Relaxed structures from a DFT study of these cases:
- Hf in place of one Ta atom 0.8 Å below the Si-terminated TaSi2(10-12) surface
- Hf in place of one Ta atom 1.2 Å below the Si-terminated TaSi2(10-12) surface
- Hf in place of one Ta atom 3.3 Å below the Si-terminated TaSi2(10-12) surface
- Hf in place of one Ta atom 4.2 Å below the Si-terminated TaSi2(10-12) surface

They can include metastable forms, forms that only their symmetry keeps from distorting, and reference structures, such as a clean host or a free molecule. Many lattices were held, and may come from another functional. Learned potentials proposed many of the starting structures, and made any amorphous part.

A slab (1 Hf, 52 Si and 23 Ta atoms), relaxed in rev-vdW-DF2 with the first 24 atoms held:
76
Lattice="9.6002 0 0 0 10.607 0 0 0 23.9" pbc="T T F"
Si 1.147 6.573 5.538
Si 5.947 6.573 5.538
Si 3.547 10.157 5.5
Si 8.347 10.157 5.5
Si 2.4 2.47 5.988
Si 7.2 2.47 5.988
Si 3.654 5.536 6.361
Si 8.454 5.536 6.361
Ta 1.2 9.047 6.38
Ta 6 9.047 6.38
Ta 0 1.433 6.81
Ta 4.8 1.433 6.81
Ta 1.2 4.425 7.24
Ta 6 4.425 7.24
Si 3.654 7.937 7.259
Si 8.454 7.937 7.259
Si 2.4 0.395 7.632
Si 7.2 0.395 7.632
Si 3.547 3.315 8.12
Si 8.347 3.315 8.12
Si 1.147 6.899 8.082
Si 5.947 6.899 8.082
Si 0 9.819 8.569
Si 4.8 9.819 8.569
Si 1.25 2.265 8.93
Si 6.053 2.265 8.93
Ta 3.586 5.786 8.977
Ta 8.386 5.786 8.981
Ta 2.39 8.767 9.412
Ta 7.191 8.768 9.41
Ta 3.594 1.16 9.823
Ta 8.395 1.162 9.828
Si 1.238 4.671 9.833
Si 6.049 4.671 9.833
Si 4.794 7.745 10.217
Si 9.586 7.745 10.223
Si 1.133 0.052 10.717
Si 5.935 0.052 10.716
Si 3.554 3.651 10.69
Si 8.349 3.654 10.702
Si 2.386 6.572 11.156
Si 7.192 6.57 11.171
Ta 1.209 2.537 11.548
Ta 6.005 2.536 11.546
Si 3.648 9.634 11.548
Si 8.447 9.634 11.55
Ta 0.006 5.562 11.993
Ta 4.809 5.561 11.978
Si 3.661 1.424 12.417
Si 8.467 1.439 12.428
Ta 1.178 8.52 12.401
Ta 5.977 8.514 12.408
Si 2.384 4.512 12.783
Si 7.187 4.498 12.829
Si 5.961 0.358 13.344
Si 3.516 7.408 13.28
Si 8.329 7.413 13.332
Si 1.166 0.352 13.357
Si 0.003 3.304 13.776
Si 4.791 3.274 13.773
Ta 3.563 9.87 14.119
Ta 8.362 9.894 14.115
Si 1.193 6.433 14.318
Si 5.97 6.415 14.318
Ta 2.404 2.304 14.474
Ta 7.183 2.298 14.492
Ta 3.592 5.241 14.912
Si 1.193 8.909 15.029
Si 5.992 8.896 15.047
Hf 8.386 5.238 15.106
Si 0.032 1.317 15.329
Si 4.842 1.271 15.332
Si 1.229 4.299 15.74
Si 5.882 4.281 15.734
Si 3.868 7.675 15.676
Si 8.652 7.785 15.747

A slab (1 Hf, 52 Si and 23 Ta atoms), relaxed in rev-vdW-DF2 with the first 24 atoms held:
76
Lattice="9.6002 0 0 0 10.607 0 0 0 23.9" pbc="T T F"
Si 1.147 6.573 5.538
Si 5.947 6.573 5.538
Si 3.547 10.157 5.5
Si 8.347 10.157 5.5
Si 2.4 2.47 5.988
Si 7.2 2.47 5.988
Si 3.654 5.536 6.361
Si 8.454 5.536 6.361
Ta 1.2 9.047 6.38
Ta 6 9.047 6.38
Ta 0 1.433 6.81
Ta 4.8 1.433 6.81
Ta 1.2 4.425 7.24
Ta 6 4.425 7.24
Si 3.654 7.937 7.259
Si 8.454 7.937 7.259
Si 2.4 0.395 7.632
Si 7.2 0.395 7.632
Si 3.547 3.315 8.12
Si 8.347 3.315 8.12
Si 1.147 6.899 8.082
Si 5.947 6.899 8.082
Si 0 9.819 8.569
Si 4.8 9.819 8.569
Si 1.249 2.266 8.931
Si 6.049 2.264 8.937
Ta 3.589 5.785 8.977
Ta 8.387 5.787 8.976
Ta 2.388 8.77 9.407
Ta 7.188 8.769 9.408
Ta 3.595 1.163 9.827
Ta 8.395 1.163 9.831
Si 1.244 4.672 9.825
Si 6.044 4.669 9.831
Si 4.791 7.748 10.218
Si 9.587 7.747 10.219
Si 1.131 0.053 10.708
Si 5.934 0.053 10.725
Si 3.553 3.65 10.697
Si 8.343 3.65 10.704
Si 2.381 6.572 11.153
Si 7.184 6.564 11.16
Ta 1.199 2.539 11.546
Si 3.651 9.64 11.545
Si 8.444 9.639 11.546
Ta 6.002 2.54 11.558
Ta 0.005 5.561 11.967
Ta 4.8 5.563 11.972
Si 3.668 1.442 12.427
Si 8.434 1.446 12.444
Ta 1.176 8.516 12.409
Ta 5.973 8.52 12.409
Si 2.384 4.507 12.79
Si 7.177 4.517 12.806
Si 1.171 0.366 13.294
Si 3.517 7.409 13.279
Si 8.317 7.398 13.289
Si 5.963 0.355 13.365
Si 0.016 3.274 13.811
Si 4.816 3.268 13.847
Ta 3.545 9.871 14.115
Ta 8.374 9.866 14.111
Si 1.186 6.423 14.292
Si 5.984 6.428 14.284
Ta 2.401 2.309 14.48
Hf 7.232 2.276 14.674
Ta 3.599 5.264 14.92
Ta 8.403 5.261 14.931
Si 6.011 8.904 15.055
Si 1.189 8.958 15.063
Si 0.179 1.15 15.369
Si 4.788 1.235 15.376
Si 1.18 4.356 15.706
Si 3.896 7.698 15.675
Si 8.759 7.676 15.691
Si 5.951 4.452 15.762

A slab (1 Hf, 52 Si and 23 Ta atoms), relaxed in rev-vdW-DF2 with the first 24 atoms held:
76
Lattice="9.6002 0 0 0 10.607 0 0 0 23.9" pbc="T T F"
Si 1.147 6.573 5.538
Si 5.947 6.573 5.538
Si 3.547 10.157 5.5
Si 8.347 10.157 5.5
Si 2.4 2.47 5.988
Si 7.2 2.47 5.988
Si 3.654 5.536 6.361
Si 8.454 5.536 6.361
Ta 1.2 9.047 6.38
Ta 6 9.047 6.38
Ta 0 1.433 6.81
Ta 4.8 1.433 6.81
Ta 1.2 4.425 7.24
Ta 6 4.425 7.24
Si 3.654 7.937 7.259
Si 8.454 7.937 7.259
Si 2.4 0.395 7.632
Si 7.2 0.395 7.632
Si 3.547 3.315 8.12
Si 8.347 3.315 8.12
Si 1.147 6.899 8.082
Si 5.947 6.899 8.082
Si 0 9.819 8.569
Si 4.8 9.819 8.569
Si 1.251 2.267 8.933
Si 6.05 2.262 8.935
Ta 3.584 5.783 8.972
Ta 8.393 5.783 8.975
Ta 2.385 8.772 9.406
Ta 7.193 8.769 9.413
Ta 3.595 1.166 9.83
Ta 8.398 1.164 9.829
Si 1.244 4.671 9.828
Si 6.044 4.668 9.829
Si 4.783 7.731 10.213
Si 9.591 7.747 10.221
Si 1.13 0.053 10.726
Si 5.927 0.059 10.714
Si 8.348 3.647 10.701
Si 3.552 3.654 10.699
Si 7.194 6.56 11.141
Si 2.383 6.57 11.156
Ta 1.204 2.541 11.553
Ta 6.004 2.543 11.556
Si 8.46 9.645 11.553
Si 3.637 9.651 11.551
Ta 0.009 5.552 11.978
Ta 4.804 5.567 11.975
Si 3.655 1.438 12.437
Si 8.459 1.435 12.438
Ta 1.176 8.515 12.418
Hf 5.974 8.509 12.45
Si 2.382 4.515 12.798
Si 7.178 4.509 12.802
Si 3.492 7.395 13.303
Si 8.345 7.397 13.305
Si 1.164 0.355 13.355
Si 5.964 0.38 13.39
Si 4.797 3.289 13.807
Si 9.598 3.281 13.8
Ta 3.557 9.877 14.134
Ta 8.359 9.873 14.137
Si 1.184 6.418 14.312
Si 5.982 6.413 14.338
Ta 2.392 2.307 14.501
Ta 7.195 2.316 14.503
Ta 3.59 5.246 14.941
Ta 8.402 5.246 14.933
Si 1.212 8.904 15.071
Si 6.004 8.916 15.138
Si 0.051 1.27 15.342
Si 4.837 1.29 15.359
Si 1.17 4.346 15.719
Si 5.963 4.347 15.727
Si 3.91 7.683 15.694
Si 8.73 7.672 15.702

A slab (1 Hf, 52 Si and 23 Ta atoms), relaxed in rev-vdW-DF2 with the first 24 atoms held:
76
Lattice="9.6002 0 0 0 10.607 0 0 0 23.9" pbc="T T F"
Si 1.147 6.573 5.538
Si 5.947 6.573 5.538
Si 3.547 10.157 5.5
Si 8.347 10.157 5.5
Si 2.4 2.47 5.988
Si 7.2 2.47 5.988
Si 3.654 5.536 6.361
Si 8.454 5.536 6.361
Ta 1.2 9.047 6.38
Ta 6 9.047 6.38
Ta 0 1.433 6.81
Ta 4.8 1.433 6.81
Ta 1.2 4.425 7.24
Ta 6 4.425 7.24
Si 3.654 7.937 7.259
Si 8.454 7.937 7.259
Si 2.4 0.395 7.632
Si 7.2 0.395 7.632
Si 3.547 3.315 8.12
Si 8.347 3.315 8.12
Si 1.147 6.899 8.082
Si 5.947 6.899 8.082
Si 0 9.819 8.569
Si 4.8 9.819 8.569
Si 1.247 2.264 8.939
Si 6.036 2.254 8.923
Ta 3.585 5.788 8.975
Ta 8.391 5.787 8.976
Ta 2.389 8.765 9.412
Ta 7.194 8.761 9.409
Ta 3.594 1.16 9.837
Ta 8.393 1.154 9.838
Si 1.245 4.668 9.835
Si 6.051 4.676 9.827
Si 4.791 7.744 10.219
Si 9.59 7.749 10.224
Si 1.132 0.049 10.73
Si 5.936 0.023 10.707
Si 3.53 3.661 10.694
Si 8.359 3.663 10.699
Si 2.384 6.567 11.161
Si 7.186 6.573 11.159
Ta 1.203 2.536 11.566
Hf 6.007 2.53 11.571
Si 3.641 9.632 11.558
Si 8.445 9.638 11.562
Ta 0.011 5.572 11.986
Ta 4.805 5.562 11.986
Ta 1.175 8.512 12.418
Ta 5.971 8.511 12.418
Si 3.64 1.424 12.45
Si 8.479 1.427 12.453
Si 2.38 4.512 12.81
Si 7.19 4.529 12.826
Si 3.52 7.405 13.29
Si 8.321 7.409 13.295
Si 5.966 0.339 13.396
Si 1.164 0.35 13.364
Si 4.79 3.294 13.848
Si 9.596 3.287 13.812
Ta 3.559 9.868 14.135
Ta 8.367 9.867 14.143
Si 1.185 6.425 14.32
Si 5.984 6.422 14.316
Ta 2.387 2.304 14.517
Ta 7.192 2.308 14.514
Ta 3.595 5.262 14.949
Ta 8.403 5.26 14.952
Si 1.201 8.893 15.065
Si 6.003 8.886 15.063
Si 0.042 1.274 15.348
Si 4.834 1.27 15.366
Si 1.17 4.343 15.728
Si 5.977 4.37 15.748
Si 3.871 7.692 15.695
Si 8.685 7.687 15.7
